Relaxed structures from a DFT study of B at the Σ3 (112)[1-10] symmetric tilt grain boundary in fcc Rh

They can include metastable forms and reference structures, such as a clean host or a free molecule. Learned potentials proposed many of the starting structures, and made any amorphous part.

A bicrystal and its third vector (BRh128), relaxed in r2SCAN:
129
Lattice="5.3749 6.5829 -0.0017 -5.3749 6.5829 -0.0017 -0.0002 -0.0066 25.3042" pbc="T T T"
Rh 0.671 1.581 0.534
Rh -2.016 8.163 0.533
Rh 0.671 8.164 0.534
Rh 3.358 8.164 0.533
Rh -3.361 6.035 1.353
Rh -0.672 6.035 1.353
Rh 2.015 6.034 1.35
Rh 4.702 6.034 1.352
Rh -2.016 3.811 1.968
Rh 0.671 3.812 1.969
Rh -2.016 10.395 1.97
Rh 0.671 10.395 1.969
Rh -0.673 1.642 2.817
Rh -3.36 8.226 2.814
Rh -0.673 8.226 2.816
Rh 2.015 8.225 2.815
Rh -4.705 6.024 3.65
Rh -2.016 6.023 3.649
Rh 0.672 6.024 3.648
Rh 3.359 6.022 3.65
Rh -0.673 3.833 4.332
Rh 2.014 3.833 4.334
Rh -0.672 10.416 4.334
Rh 2.015 10.416 4.331
Rh -2.016 8.23 5.15
Rh 3.359 8.229 5.149
Rh 0.67 1.647 5.15
Rh 0.672 8.23 5.15
Rh -3.36 6.038 5.959
Rh -0.673 6.038 5.959
Rh 2.015 6.038 5.961
Rh 4.703 6.038 5.963
Rh -2.016 3.833 6.666
Rh 0.665 3.835 6.658
Rh -2.016 10.418 6.661
Rh 0.678 10.418 6.658
Rh -0.675 1.641 7.479
Rh -3.362 8.224 7.47
Rh -0.67 8.224 7.472
Rh 2.017 8.223 7.477
Rh -4.703 6.041 8.29
Rh -2.016 6.035 8.285
Rh 0.67 6.041 8.288
Rh 3.359 6.038 8.293
Rh -0.675 3.845 8.979
Rh 2.003 3.841 8.961
Rh -0.66 10.423 8.96
Rh 2.018 10.428 8.977
Rh 0.674 1.649 9.815
Rh -2.016 8.218 9.786
Rh 0.668 8.232 9.815
Rh 3.359 8.23 9.819
Rh -3.351 6.056 10.658
Rh -0.681 6.055 10.657
Rh 2.004 6.067 10.658
Rh 4.714 6.067 10.659
Rh -2.016 10.48 11.201
Rh -2.016 3.836 11.295
Rh 0.651 3.844 11.267
Rh 0.692 10.426 11.267
Rh -0.673 1.698 12.115
Rh -3.387 8.267 12.114
Rh -0.646 8.266 12.116
Rh 2.015 8.281 12.113
B -2.019 9.692 13.118
Rh -3.364 4.974 13.193
Rh -0.669 4.974 13.193
Rh 2.007 4.984 13.177
Rh -0.665 11.568 13.176
Rh -4.719 7.105 14.018
Rh -2.016 7.089 14.012
Rh 0.687 7.105 14.02
Rh 3.358 7.127 14.008
Rh -0.672 2.749 14.649
Rh 2.013 9.332 14.648
Rh 1.988 2.728 14.666
Rh -0.647 9.311 14.664
Rh -2.017 4.919 15.486
Rh 0.663 4.925 15.497
Rh 3.358 4.941 15.501
Rh 0.679 11.508 15.496
Rh -3.361 7.13 16.32
Rh -0.672 7.13 16.322
Rh 2.015 7.13 16.319
Rh 4.702 7.13 16.318
Rh -2.017 2.737 17.021
Rh 0.663 2.739 17.045
Rh -2.017 9.321 17.042
Rh 0.678 9.322 17.045
Rh -3.359 4.922 17.829
Rh -0.674 4.922 17.829
Rh 2.014 4.924 17.826
Rh -0.673 11.507 17.826
Rh -4.705 7.116 18.633
Rh -2.017 7.116 18.634
Rh 0.672 7.116 18.634
Rh 3.358 7.117 18.635
Rh -0.679 2.735 19.363
Rh 2.012 2.738 19.352
Rh -0.671 9.321 19.352
Rh 2.02 9.318 19.361
Rh -2.017 4.933 20.155
Rh 0.67 4.931 20.152
Rh 3.358 4.931 20.155
Rh 0.671 11.514 20.152
Rh -3.361 7.118 20.963
Rh -0.673 7.118 20.965
Rh 2.014 7.116 20.967
Rh 4.702 7.116 20.967
Rh -2.017 2.725 21.663
Rh 0.672 2.725 21.662
Rh -2.017 9.309 21.661
Rh 0.67 9.308 21.662
Rh -3.361 4.929 22.49
Rh -0.673 4.929 22.49
Rh 2.014 4.929 22.488
Rh -0.673 11.512 22.488
Rh -4.705 7.098 23.329
Rh -2.017 7.099 23.327
Rh 0.671 7.098 23.331
Rh 3.358 7.098 23.331
Rh -0.674 2.738 23.963
Rh 2.014 2.737 23.96
Rh -0.673 9.319 23.96
Rh 2.015 9.321 23.961
Rh -2.017 4.871 24.77
Rh 0.671 4.868 24.769
Rh 3.358 4.868 24.77
Rh 0.671 11.451 24.769

A bicrystal and its third vector (BRh64), relaxed in r2SCAN:
65
Lattice="5.3749 0 0 2.6874 6.5829 -0.0024 0.0002 -0.0094 25.3563" pbc="T T T"
Rh 0.673 1.576 0.536
Rh 3.36 1.578 0.536
Rh 4.704 6.033 1.353
Rh 7.392 6.033 1.353
Rh 3.36 3.81 1.97
Rh 6.048 3.812 1.969
Rh 2.017 1.641 2.817
Rh 4.704 1.641 2.817
Rh 3.36 6.023 3.649
Rh 6.048 6.023 3.651
Rh 2.017 3.832 4.33
Rh 4.704 3.832 4.33
Rh 0.673 1.646 5.151
Rh 3.36 1.647 5.151
Rh 4.703 6.038 5.963
Rh 7.392 6.038 5.963
Rh 3.36 3.837 6.662
Rh 6.048 3.838 6.651
Rh 2.015 1.643 7.477
Rh 4.705 1.643 7.477
Rh 3.36 6.039 8.294
Rh 6.048 6.044 8.286
Rh 2.008 3.839 8.964
Rh 4.713 3.84 8.964
Rh 3.36 1.638 9.799
Rh 6.048 1.655 9.824
Rh 4.715 6.066 10.661
Rh 7.381 6.067 10.661
Rh 3.36 3.899 11.221
Rh 6.048 3.854 11.262
Rh 1.995 1.681 12.14
Rh 4.726 1.681 12.14
B 3.36 3.114 13.153
Rh 4.714 4.978 13.208
Rh 7.381 4.978 13.208
Rh 0.673 0.504 14.052
Rh 3.36 0.519 14.069
Rh 1.994 2.723 14.711
Rh 4.728 2.723 14.711
Rh 3.36 4.93 15.547
Rh 6.048 4.926 15.549
Rh 2.014 0.545 16.369
Rh 4.707 0.545 16.369
Rh 3.36 2.733 17.096
Rh 6.048 2.743 17.119
Rh 2.019 4.92 17.876
Rh 4.702 4.92 17.876
Rh 0.673 0.531 18.688
Rh 3.361 0.529 18.688
Rh 2.021 2.731 19.418
Rh 4.7 2.731 19.418
Rh 3.361 4.929 20.206
Rh 6.048 4.927 20.205
Rh 2.017 0.529 21.021
Rh 4.705 0.529 21.021
Rh 3.361 2.721 21.718
Rh 6.048 2.721 21.719
Rh 2.017 4.924 22.543
Rh 4.705 4.924 22.543
Rh 0.673 0.51 23.386
Rh 3.361 0.511 23.384
Rh 2.017 2.731 24.016
Rh 4.704 2.731 24.016
Rh 3.361 4.862 24.823
Rh 6.048 4.861 24.823

A bicrystal and its third vector (BRh32), relaxed in r2SCAN:
33
Lattice="2.6874 0 0 0 6.5829 0.002 0.0001 0.0078 25.4591" pbc="T T T"
Rh 0.671 1.574 0.538
Rh 2.014 6.031 1.355
Rh 0.67 3.808 1.971
Rh 2.014 1.638 2.82
Rh 0.67 6.018 3.652
Rh 2.014 3.829 4.331
Rh 0.67 1.64 5.155
Rh 2.014 6.035 5.964
Rh 0.67 3.837 6.654
Rh 2.014 1.642 7.484
Rh 0.67 6.041 8.29
Rh 2.014 3.83 8.959
Rh 0.67 1.641 9.815
Rh 2.014 6.074 10.656
Rh 0.67 3.904 11.234
Rh 2.014 1.673 12.203
B 0.671 3.159 13.189
Rh 2.014 5.016 13.233
Rh 0.671 0.521 14.166
Rh 2.014 2.747 14.79
Rh 0.671 4.968 15.658
Rh 2.014 0.583 16.472
Rh 0.671 2.776 17.226
Rh 2.014 4.956 17.973
Rh 0.671 0.566 18.795
Rh 2.014 2.765 19.529
Rh 0.671 4.963 20.307
Rh 2.014 0.563 21.128
Rh 0.671 2.756 21.823
Rh 2.014 4.96 22.648
Rh 0.671 0.545 23.491
Rh 2.014 2.766 24.122
Rh 0.671 4.895 24.928
